Relaxed structures from a DFT study of SiN(CH3)2 adsorbed on Si-terminated IrSi(011) (axes b < a < c)

They can include metastable forms and reference structures, such as a clean host or a free molecule. Learned potentials proposed many of the starting structures, and made any amorphous part.

A slab (C2H6Ir48NSi49), relaxed in rev-vdW-DF2 with the first 48 atoms held:
106
Lattice="13.176 0 0 -5.5698 11.9409 0 0 0 25" pbc="T T F"
Si 6.923 2.416 6
Si -0.296 2.818 6
Si 2.237 5.401 6
Si 8.194 5.803 6
Si -2.449 8.386 6
Si 3.507 8.788 6
Si 6.04 11.371 6
Si -1.179 11.774 6
Ir 0.398 0.6 6.788
Ir 4.62 2.107 6.788
Ir 8.888 3.585 6.788
Ir -0.066 5.092 6.788
Ir 4.201 6.571 6.788
Ir 8.423 8.078 6.788
Ir -0.485 9.556 6.788
Ir 3.737 11.063 6.788
Ir 6.696 0.194 7.05
Ir 10.963 1.672 7.05
Ir 2.009 3.179 7.05
Ir 6.277 4.657 7.05
Ir -2.677 6.164 7.05
Ir 1.59 7.643 7.05
Ir 5.812 9.15 7.05
Ir -3.096 10.628 7.05
Si 2.703 0.961 7.837
Si 8.66 1.364 7.837
Si 11.193 3.947 7.837
Si 3.973 4.349 7.837
Si 6.506 6.932 7.837
Si -0.713 7.334 7.837
Si 1.82 9.917 7.837
Si 7.777 10.319 7.837
Si 12.434 0.724 8.916
Si 5.215 1.126 8.916
Si 7.747 3.709 8.916
Si 0.528 4.111 8.916
Si 3.061 6.694 8.916
Si 9.018 7.096 8.916
Si -1.625 9.68 8.916
Si 4.331 10.082 8.916
Ir 10.131 0.415 9.704
Ir 1.222 1.894 9.704
Ir 5.444 3.401 9.704
Ir 9.712 4.879 9.704
Ir 0.758 6.386 9.704
Ir 5.025 7.864 9.704
Ir -3.929 9.371 9.704
Ir 0.339 10.849 9.704
Ir 7.54 1.513 9.926
Ir -1.375 2.984 9.937
Ir 2.842 4.495 9.921
Ir 7.114 5.967 9.915
Ir -1.843 7.48 9.92
Ir -2.26 11.932 9.92
Ir 2.442 8.985 9.956
Ir 6.655 10.453 9.952
Si 3.517 2.275 10.744
Si 4.823 5.645 10.748
Si 7.345 8.227 10.739
Si 9.516 2.667 10.771
Si -1.175 5.27 10.758
Si 0.145 8.626 10.762
Si 2.633 11.244 10.78
Si -4.556 11.614 10.777
Si 5.312 11.52 11.753
Si 0.111 2.138 11.917
Si 6.16 2.51 11.885
Si 8.63 5.169 11.879
Si 1.466 5.522 11.883
Si 3.942 8.141 11.886
Si -3.201 8.499 11.87
Si -0.757 11.115 11.882
Ir 6.887 0.29 12.612
Ir 2.163 3.278 12.59
Ir 6.315 4.857 12.595
Ir -2.506 6.303 12.626
Ir 1.649 7.877 12.64
Ir -3.091 10.87 12.596
Ir 11.006 1.876 12.679
Ir 5.933 9.243 12.736
Ir 4.213 1.359 12.805
Ir 8.391 2.937 12.829
Ir -0.465 4.369 12.813
Ir 3.696 5.877 12.81
Ir 8.009 7.351 12.829
Ir -0.98 8.887 12.824
Ir 3.424 10.374 12.967
Ir 7.447 11.803 13.049
Si 9.085 0.748 13.446
Si 4.429 3.643 13.401
Si 10.375 4.095 13.438
Si -0.243 6.648 13.425
Si 1.009 10.043 13.449
Si 1.872 1.092 13.469
Si 5.677 7.006 13.459
Si 8.313 9.587 13.454
Si 5.51 10.983 14.293
H 3.634 9.85 16.017
N 5.332 11.099 15.987
H 12.543 0.46 16.177
C 4.207 10.502 16.693
C 11.742 0.029 16.796
H 3.525 11.279 17.086
H 11.151 0.857 17.227
H 4.567 9.895 17.541
H 6.631 11.403 17.624

A slab (C2H6Ir48NSi49), relaxed in rev-vdW-DF2 with the first 48 atoms held:
106
Lattice="13.176 0 0 -5.5698 11.9409 0 0 0 25" pbc="T T F"
Si 6.923 2.416 6
Si -0.296 2.818 6
Si 2.237 5.401 6
Si 8.194 5.803 6
Si -2.449 8.386 6
Si 3.507 8.788 6
Si 6.04 11.371 6
Si -1.179 11.774 6
Ir 0.398 0.6 6.788
Ir 4.62 2.107 6.788
Ir 8.888 3.585 6.788
Ir -0.066 5.092 6.788
Ir 4.201 6.571 6.788
Ir 8.423 8.078 6.788
Ir -0.485 9.556 6.788
Ir 3.737 11.063 6.788
Ir 6.696 0.194 7.05
Ir 10.963 1.672 7.05
Ir 2.009 3.179 7.05
Ir 6.277 4.657 7.05
Ir -2.677 6.164 7.05
Ir 1.59 7.643 7.05
Ir 5.812 9.15 7.05
Ir -3.096 10.628 7.05
Si 2.703 0.961 7.837
Si 8.66 1.364 7.837
Si 11.193 3.947 7.837
Si 3.973 4.349 7.837
Si 6.506 6.932 7.837
Si -0.713 7.334 7.837
Si 1.82 9.917 7.837
Si 7.777 10.319 7.837
Si 12.434 0.724 8.916
Si 5.215 1.126 8.916
Si 7.747 3.709 8.916
Si 0.528 4.111 8.916
Si 3.061 6.694 8.916
Si 9.018 7.096 8.916
Si -1.625 9.68 8.916
Si 4.331 10.082 8.916
Ir 10.131 0.415 9.704
Ir 1.222 1.894 9.704
Ir 5.444 3.401 9.704
Ir 9.712 4.879 9.704
Ir 0.758 6.386 9.704
Ir 5.025 7.864 9.704
Ir -3.929 9.371 9.704
Ir 0.339 10.849 9.704
Ir 7.527 1.505 9.914
Ir -1.371 2.984 9.918
Ir 2.837 4.492 9.914
Ir 7.112 5.958 9.91
Ir -1.845 7.477 9.913
Ir 2.423 8.951 9.918
Ir 6.637 10.458 9.909
Ir -2.261 11.933 9.937
Si 3.509 2.287 10.738
Si 9.513 2.651 10.743
Si 4.82 5.641 10.749
Si 7.311 8.256 10.72
Si -4.559 11.605 10.728
Si -1.176 5.265 10.752
Si 0.107 8.63 10.782
Si 2.637 11.229 10.751
Si 0.129 2.152 11.881
Si 6.158 2.52 11.883
Si 8.622 5.126 11.873
Si 1.46 5.511 11.883
Si 3.92 8.133 11.888
Si -3.211 8.506 11.874
Si -0.739 11.103 11.874
Si 5.29 11.462 11.888
Ir 6.869 0.303 12.6
Ir 11.013 1.858 12.59
Ir 2.17 3.3 12.607
Ir 6.307 4.856 12.6
Ir -2.513 6.282 12.596
Ir 1.584 7.863 12.594
Ir 5.994 9.248 12.606
Ir 8.018 7.318 12.725
Ir -3 10.814 12.7
Ir 4.215 1.364 12.783
Ir 8.397 2.892 12.81
Ir -0.477 4.346 12.817
Ir 3.692 5.893 12.806
Ir 3.341 10.32 12.818
Ir 7.535 11.814 12.809
Ir -0.989 8.868 13.071
Si 9.133 0.661 13.416
Si 1.867 1.099 13.403
Si 4.429 3.643 13.403
Si 10.371 4.056 13.417
Si -0.262 6.611 13.448
Si 5.686 7.047 13.414
Si 1.036 10.051 13.449
Si 8.232 9.566 13.564
Si -2.36 9.899 14.779
H 9.181 7.268 15.267
N -4.275 9.37 15.31
H -4.702 11.405 15.777
C 8.798 8.04 15.951
H 7.748 7.813 16.2
C -4.771 10.413 16.246
H 7.35 10.215 16.491
H 9.398 8.037 16.875
H -4.17 10.403 17.168

A slab (C2H6Ir48NSi49), relaxed in rev-vdW-DF2 with the first 48 atoms held:
106
Lattice="13.176 0 0 -5.5698 11.9409 0 0 0 25" pbc="T T F"
Si 6.923 2.416 6
Si -0.296 2.818 6
Si 2.237 5.401 6
Si 8.194 5.803 6
Si -2.449 8.386 6
Si 3.507 8.788 6
Si 6.04 11.371 6
Si -1.179 11.774 6
Ir 0.398 0.6 6.788
Ir 4.62 2.107 6.788
Ir 8.888 3.585 6.788
Ir -0.066 5.092 6.788
Ir 4.201 6.571 6.788
Ir 8.423 8.078 6.788
Ir -0.485 9.556 6.788
Ir 3.737 11.063 6.788
Ir 6.696 0.194 7.05
Ir 10.963 1.672 7.05
Ir 2.009 3.179 7.05
Ir 6.277 4.657 7.05
Ir -2.677 6.164 7.05
Ir 1.59 7.643 7.05
Ir 5.812 9.15 7.05
Ir -3.096 10.628 7.05
Si 2.703 0.961 7.837
Si 8.66 1.364 7.837
Si 11.193 3.947 7.837
Si 3.973 4.349 7.837
Si 6.506 6.932 7.837
Si -0.713 7.334 7.837
Si 1.82 9.917 7.837
Si 7.777 10.319 7.837
Si 12.434 0.724 8.916
Si 5.215 1.126 8.916
Si 7.747 3.709 8.916
Si 0.528 4.111 8.916
Si 3.061 6.694 8.916
Si 9.018 7.096 8.916
Si -1.625 9.68 8.916
Si 4.331 10.082 8.916
Ir 10.131 0.415 9.704
Ir 1.222 1.894 9.704
Ir 5.444 3.401 9.704
Ir 9.712 4.879 9.704
Ir 0.758 6.386 9.704
Ir 5.025 7.864 9.704
Ir -3.929 9.371 9.704
Ir 0.339 10.849 9.704
Ir -1.374 2.977 9.921
Ir 2.844 4.493 9.925
Ir 7.117 5.97 9.907
Ir -1.847 7.477 9.918
Ir 2.427 8.953 9.915
Ir 6.646 10.463 9.919
Ir 3.334 0.034 9.961
Ir 7.541 1.491 9.97
Si -1.169 5.255 10.739
Si 4.818 5.652 10.747
Si 7.315 8.247 10.743
Si 0.135 8.626 10.737
Si 3.494 2.304 10.778
Si 9.507 2.657 10.776
Si 2.645 11.21 10.758
Si -4.539 11.611 10.751
Si 6.159 2.515 11.742
Si 0.136 2.148 11.888
Si 8.59 5.09 11.899
Si 1.464 5.454 11.892
Si 3.929 8.119 11.882
Si -3.225 8.483 11.88
Si -0.724 11.094 11.888
Si 5.282 11.457 11.864
Ir 10.964 1.887 12.588
Ir 6.299 4.837 12.55
Ir -2.538 6.236 12.577
Ir 1.618 7.807 12.573
Ir 5.974 9.251 12.603
Ir -3.044 10.832 12.622
Ir 2.207 3.255 12.665
Ir 6.833 0.262 12.806
Ir -0.489 4.321 12.804
Ir 3.688 5.87 12.818
Ir 8.015 7.321 12.793
Ir -0.992 8.837 12.801
Ir 3.322 10.303 12.832
Ir 7.503 11.847 12.805
Ir 4.304 1.373 12.859
Ir 8.314 2.828 13.027
Si 1.888 1.056 13.432
Si -0.273 6.602 13.389
Si 5.678 7.027 13.406
Si 8.237 9.602 13.405
Si 9.211 0.602 13.455
Si 10.346 4.048 13.468
Si 0.997 9.946 13.468
Si 4.38 3.731 13.617
Si 6.313 2.132 14.221
N 5.154 3.258 15.336
H 6.561 4.837 15.428
H 3.825 1.642 15.696
C 5.848 4.329 16.09
C 4.273 2.481 16.245
H 5.109 5.058 16.459
H 3.47 3.131 16.623
H 6.385 3.888 16.944
H 4.862 2.094 17.09

A slab (C2H6Ir48NSi49), relaxed in rev-vdW-DF2 with the first 48 atoms held:
106
Lattice="13.176 0 0 -5.5698 11.9409 0 0 0 25" pbc="T T F"
Si 6.923 2.416 6
Si -0.296 2.818 6
Si 2.237 5.401 6
Si 8.194 5.803 6
Si -2.449 8.386 6
Si 3.507 8.788 6
Si 6.04 11.371 6
Si -1.179 11.774 6
Ir 0.398 0.6 6.788
Ir 4.62 2.107 6.788
Ir 8.888 3.585 6.788
Ir -0.066 5.092 6.788
Ir 4.201 6.571 6.788
Ir 8.423 8.078 6.788
Ir -0.485 9.556 6.788
Ir 3.737 11.063 6.788
Ir 6.696 0.194 7.05
Ir 10.963 1.672 7.05
Ir 2.009 3.179 7.05
Ir 6.277 4.657 7.05
Ir -2.677 6.164 7.05
Ir 1.59 7.643 7.05
Ir 5.812 9.15 7.05
Ir -3.096 10.628 7.05
Si 2.703 0.961 7.837
Si 8.66 1.364 7.837
Si 11.193 3.947 7.837
Si 3.973 4.349 7.837
Si 6.506 6.932 7.837
Si -0.713 7.334 7.837
Si 1.82 9.917 7.837
Si 7.777 10.319 7.837
Si 12.434 0.724 8.916
Si 5.215 1.126 8.916
Si 7.747 3.709 8.916
Si 0.528 4.111 8.916
Si 3.061 6.694 8.916
Si 9.018 7.096 8.916
Si -1.625 9.68 8.916
Si 4.331 10.082 8.916
Ir 10.131 0.415 9.704
Ir 1.222 1.894 9.704
Ir 5.444 3.401 9.704
Ir 9.712 4.879 9.704
Ir 0.758 6.386 9.704
Ir 5.025 7.864 9.704
Ir -3.929 9.371 9.704
Ir 0.339 10.849 9.704
Ir 7.526 1.506 9.917
Ir -1.378 2.974 9.909
Ir 2.837 4.49 9.911
Ir 7.116 5.969 9.918
Ir 2.436 8.945 9.895
Ir 6.645 10.46 9.917
Ir -2.263 11.929 9.913
Ir -1.837 7.491 9.985
Si 3.51 2.273 10.74
Si 9.507 2.655 10.734
Si -1.16 5.253 10.731
Si 4.816 5.64 10.741
Si 0.178 8.611 10.717
Si 2.631 11.227 10.738
Si 7.304 8.245 10.756
Si -4.555 11.612 10.757
Si -3.275 8.49 11.839
Si 0.107 2.142 11.88
Si 6.127 2.499 11.881
Si 8.599 5.143 11.879
Si 1.437 5.493 11.886
Si 3.915 8.115 11.88
Si -0.793 11.094 11.89
Si 5.256 11.447 11.885
Ir 6.83 0.274 12.583
Ir 10.976 1.849 12.582
Ir 2.152 3.281 12.586
Ir 6.29 4.844 12.584
Ir 1.597 7.831 12.565
Ir 5.963 9.242 12.614
Ir -3.089 10.821 12.611
Ir -2.564 6.27 12.703
Ir 4.192 1.356 12.804
Ir 8.361 2.876 12.783
Ir -0.496 4.346 12.78
Ir 3.676 5.868 12.802
Ir 7.998 7.335 12.835
Ir -1.051 8.808 12.806
Ir 3.308 10.301 12.798
Ir 7.486 11.846 12.819
Si 9.089 0.64 13.399
Si 1.857 1.072 13.422
Si 4.409 3.638 13.412
Si 10.34 4.022 13.391
Si 5.653 7.026 13.423
Si 0.956 9.995 13.388
Si 8.211 9.618 13.451
Si -0.187 6.586 13.593
Si -2.347 7.701 14.638
N -0.607 6.756 15.398
H -1.415 4.8 15.585
H 0.29 8.656 15.697
C -0.841 5.523 16.177
C 0.188 7.696 16.216
H 1.193 7.285 16.405
H 0.119 5.059 16.458
H -1.404 5.77 17.092
H -0.325 7.864 17.176

A slab (C2H6Ir48NSi49), relaxed in rev-vdW-DF2 with the first 48 atoms held:
106
Lattice="13.176 0 0 -5.5698 11.9409 0 0 0 25" pbc="T T F"
Si 6.923 2.416 6
Si -0.296 2.818 6
Si 2.237 5.401 6
Si 8.194 5.803 6
Si -2.449 8.386 6
Si 3.507 8.788 6
Si 6.04 11.371 6
Si -1.179 11.774 6
Ir 0.398 0.6 6.788
Ir 4.62 2.107 6.788
Ir 8.888 3.585 6.788
Ir -0.066 5.092 6.788
Ir 4.201 6.571 6.788
Ir 8.423 8.078 6.788
Ir -0.485 9.556 6.788
Ir 3.737 11.063 6.788
Ir 6.696 0.194 7.05
Ir 10.963 1.672 7.05
Ir 2.009 3.179 7.05
Ir 6.277 4.657 7.05
Ir -2.677 6.164 7.05
Ir 1.59 7.643 7.05
Ir 5.812 9.15 7.05
Ir -3.096 10.628 7.05
Si 2.703 0.961 7.837
Si 8.66 1.364 7.837
Si 11.193 3.947 7.837
Si 3.973 4.349 7.837
Si 6.506 6.932 7.837
Si -0.713 7.334 7.837
Si 1.82 9.917 7.837
Si 7.777 10.319 7.837
Si 12.434 0.724 8.916
Si 5.215 1.126 8.916
Si 7.747 3.709 8.916
Si 0.528 4.111 8.916
Si 3.061 6.694 8.916
Si 9.018 7.096 8.916
Si -1.625 9.68 8.916
Si 4.331 10.082 8.916
Ir 10.131 0.415 9.704
Ir 1.222 1.894 9.704
Ir 5.444 3.401 9.704
Ir 9.712 4.879 9.704
Ir 0.758 6.386 9.704
Ir 5.025 7.864 9.704
Ir -3.929 9.371 9.704
Ir 0.339 10.849 9.704
Ir 7.529 1.51 9.919
Ir -1.379 2.967 9.911
Ir 2.846 4.499 9.918
Ir 7.115 5.975 9.93
Ir -1.848 7.477 9.888
Ir 2.428 8.947 9.918
Ir 6.644 10.462 9.917
Ir -2.259 11.933 9.92
Si 3.513 2.278 10.738
Si -1.153 5.247 10.707
Si 0.135 8.617 10.741
Si 2.633 11.233 10.744
Si 9.527 2.641 10.755
Si 4.826 5.629 10.764
Si 7.334 8.236 10.759
Si -4.553 11.607 10.754
Si 8.582 5.105 11.841
Si 0.083 2.147 11.896
Si 6.127 2.502 11.88
Si 1.421 5.478 11.89
Si 3.916 8.102 11.883
Si -3.262 8.502 11.866
Si -0.769 11.105 11.886
Si 5.267 11.464 11.89
Ir -2.554 6.315 12.479
Ir 6.858 0.284 12.597
Ir 10.963 1.853 12.637
Ir 2.145 3.278 12.57
Ir 6.288 4.832 12.622
Ir 1.603 7.808 12.6
Ir 6.013 9.209 12.556
Ir -3.077 10.806 12.618
Ir 4.188 1.347 12.799
Ir 8.359 2.884 12.761
Ir -0.567 4.327 12.79
Ir 3.677 5.866 12.822
Ir -1.002 8.856 12.795
Ir 3.332 10.288 12.79
Ir 7.496 11.833 12.819
Ir 8.005 7.272 13.089
Si 9.1 0.64 13.426
Si 1.858 1.071 13.417
Si 4.4 3.625 13.424
Si -0.3 6.601 13.406
Si 0.982 10.008 13.398
Si 5.65 7.019 13.455
Si 8.224 9.611 13.458
Si 10.297 4.051 13.64
Si 9.413 6.062 14.596
N 10.011 6.665 16.09
H 8.751 8.348 16.165
H -1.879 5.016 16.349
H -2.695 8.705 16.441
H -1.101 6.609 16.57
C -3.504 7.973 16.63
C -2.032 6.031 16.742
H -3.664 7.906 17.72
H -2.195 5.965 17.832
